Relaxed structures: Fm-3m RbCl(100) on P-421m AgYTe2(001)

5 cells of RbCl(100) on 2 of AgYTe2(001), with [031] along [110]; the film is strained by −2.8% and −2.8% in the plane and +0.6% along its normal. The learned potential PET-MAD placed the film on the substrate, for up to three pairs of terminations. DFT then relaxed up to 6 Å on each side of the interface, with the rest of the substrate held and the rest of the film rigid, and the same atoms of each slab alone.

The interface (20 Ag, 30 Cl, 30 Rb, 40 Te and 20 Y atoms), relaxed in r2SCAN+rVV10:
140
Lattice="7.1244 7.1244 0 -7.1244 7.1244 0 0 0 56" pbc="T T F"
Te -2.014 5.587 7.406
Te 5.11 5.587 7.406
Te -5.106 8.677 7.408
Te 2.019 8.677 7.408
Y -0.002 3.567 8.266
Y -0.002 10.691 8.266
Ag 0.001 0.004 8.768
Ag -3.565 3.57 8.761
Ag 3.559 3.57 8.761
Ag 0.001 7.128 8.768
Y -3.561 7.126 9.572
Y 3.564 7.126 9.572
Te -1.515 2.054 10.236
Te 1.514 5.077 10.237
Te -1.515 9.178 10.236
Te 1.514 12.202 10.237
Te -2.12 5.682 12.103
Te 5.004 5.682 12.103
Te -5.004 8.566 12.103
Te 2.12 8.566 12.103
Y 0 3.562 12.49
Y 0 10.687 12.49
Ag 0 0 13.427
Ag -3.562 3.562 13.427
Ag 3.562 3.562 13.427
Ag 0 7.124 13.427
Y -3.562 7.124 14.365
Y 3.562 7.124 14.365
Te -1.442 2.12 14.751
Te 1.442 5.004 14.751
Te -1.442 9.245 14.751
Te 1.442 12.129 14.751
Te -2.12 5.682 16.737
Te 5.004 5.682 16.737
Te -5.004 8.566 16.737
Te 2.12 8.566 16.737
Y 0 3.562 17.124
Y 0 10.687 17.124
Ag 0 0 18.061
Ag -3.562 3.562 18.061
Ag 3.562 3.562 18.061
Ag 0 7.124 18.061
Y -3.562 7.124 18.998
Y 3.562 7.124 18.998
Te -1.442 2.12 19.385
Te 1.442 5.004 19.385
Te -1.442 9.245 19.385
Te 1.442 12.129 19.385
Te -2.12 5.682 21.371
Te 5.004 5.682 21.371
Te -5.004 8.566 21.371
Te 2.12 8.566 21.371
Y 0 3.562 21.757
Y 0 10.687 21.757
Ag 0 0 22.695
Ag -3.562 3.562 22.695
Ag 3.562 3.562 22.695
Ag 0 7.124 22.695
Y -3.562 7.124 23.632
Y 3.562 7.124 23.632
Te -1.437 2.139 24.035
Te 1.448 5.015 23.991
Te -1.449 9.232 23.99
Te 1.435 12.109 24.037
Te 5.024 5.614 25.975
Te -2.111 5.745 26.033
Te 2.106 8.501 26.028
Te -5.031 8.629 25.971
Y 0.05 3.69 26.427
Y -0.054 10.555 26.427
Ag -3.553 3.554 27.23
Ag 0.004 14.233 27.288
Ag -3.562 10.681 27.408
Ag 0.002 7.118 27.457
Y 3.677 7.083 28.164
Y -3.694 7.17 28.168
Te -1.4 2.175 28.531
Te 1.413 12.049 28.535
Te 1.508 5.045 28.762
Te -1.51 9.193 28.761
Cl 4.267 7.105 30.78
Cl -4.357 7.217 30.755
Rb 3.541 10.649 31.175
Rb 0.714 2.443 31.544
Rb -0.787 11.851 31.505
Cl -1.117 4.955 32.349
Rb 1.738 6.228 32.278
Rb -1.846 8.074 32.291
Cl 3.526 3.598 32.366
Cl 1.014 9.344 32.366
Cl 0.64 2.067 35.161
Cl -0.771 12.183 35.201
Rb -5.014 6.387 35.388
Rb 4.881 7.857 35.377
Rb 3.494 3.568 35.469
Rb -0.788 4.927 35.48
Cl 2.046 6.428 35.507
Cl -2.185 7.829 35.509
Rb 0.656 9.328 35.489
Cl 3.501 10.685 35.5
Rb 0.648 2.134 38.724
Cl 3.498 3.559 38.724
Cl -0.777 4.984 38.724
Cl -5.051 6.409 38.724
Rb 2.073 6.409 38.724
Rb -2.202 7.834 38.724
Cl 4.923 7.834 38.724
Cl 0.648 9.259 38.724
Rb 3.498 10.684 38.724
Rb -0.777 12.109 38.724
Cl 0.648 2.134 42.022
Rb 3.498 3.559 42.022
Rb -0.777 4.984 42.022
Rb -5.051 6.409 42.022
Cl 2.073 6.409 42.022
Cl -2.202 7.834 42.022
Rb 4.923 7.834 42.022
Rb 0.648 9.259 42.022
Cl 3.498 10.684 42.022
Cl -0.777 12.109 42.022
Rb 0.656 2.143 45.322
Cl 3.505 3.569 45.333
Cl -0.77 4.994 45.333
Cl -5.044 6.419 45.333
Rb 2.081 6.418 45.322
Rb -2.193 7.843 45.322
Cl 4.93 7.844 45.333
Cl 0.655 9.269 45.333
Rb 3.506 10.693 45.322
Rb -0.769 12.118 45.322
Cl 0.647 2.143 48.599
Rb 3.497 3.566 48.6
Rb -0.778 4.991 48.6
Rb -5.053 6.416 48.6
Cl 2.071 6.417 48.599
Cl -2.203 7.842 48.599
Rb 4.922 7.841 48.6
Rb 0.647 9.265 48.6
Cl 3.496 10.692 48.599
Cl -0.778 12.117 48.599

The strained slab of Fm-3m RbCl(100) alone (30 Cl and 30 Rb atoms), relaxed in r2SCAN+rVV10:
60
Lattice="7.1244 7.1244 0 -7.1244 7.1244 0 0 0 30.24" pbc="T T F"
Rb 0.648 2.145 6.901
Cl 3.498 3.573 6.895
Cl -0.773 5.005 6.893
Cl -5.053 6.424 6.902
Rb 2.078 6.425 6.895
Rb -2.203 7.849 6.893
Cl 4.922 7.849 6.896
Cl 0.648 9.274 6.903
Rb 3.5 10.707 6.917
Rb -0.777 12.119 6.893
Cl 0.641 2.134 10.163
Rb 3.496 3.559 10.17
Rb -0.774 4.988 10.166
Rb -5.054 6.411 10.174
Cl 2.074 6.412 10.161
Cl -2.204 7.838 10.162
Rb 4.919 7.835 10.173
Rb 0.644 9.26 10.173
Cl 3.496 10.69 10.165
Cl -0.781 12.111 10.165
Rb 0.647 2.132 13.472
Cl 3.497 3.557 13.472
Cl -0.778 4.982 13.472
Cl -5.052 6.407 13.472
Rb 2.072 6.407 13.472
Rb -2.203 7.832 13.472
Cl 4.922 7.832 13.472
Cl 0.647 9.256 13.472
Rb 3.497 10.681 13.472
Rb -0.778 12.106 13.472
Cl 0.647 2.132 16.77
Rb 3.497 3.557 16.77
Rb -0.778 4.982 16.77
Rb -5.052 6.407 16.77
Cl 2.072 6.407 16.77
Cl -2.203 7.832 16.77
Rb 4.922 7.832 16.77
Rb 0.647 9.256 16.77
Cl 3.497 10.681 16.77
Cl -0.778 12.106 16.77
Rb 0.655 2.141 20.07
Cl 3.504 3.567 20.08
Cl -0.771 4.992 20.08
Cl -5.045 6.417 20.08
Rb 2.08 6.416 20.07
Rb -2.194 7.841 20.07
Cl 4.929 7.841 20.08
Cl 0.654 9.266 20.08
Rb 3.505 10.69 20.07
Rb -0.77 12.115 20.07
Cl 0.646 2.14 23.347
Rb 3.496 3.564 23.347
Rb -0.779 4.988 23.347
Rb -5.053 6.413 23.347
Cl 2.07 6.415 23.347
Cl -2.204 7.84 23.347
Rb 4.921 7.838 23.347
Rb 0.646 9.263 23.347
Cl 3.495 10.689 23.347
Cl -0.779 12.114 23.347
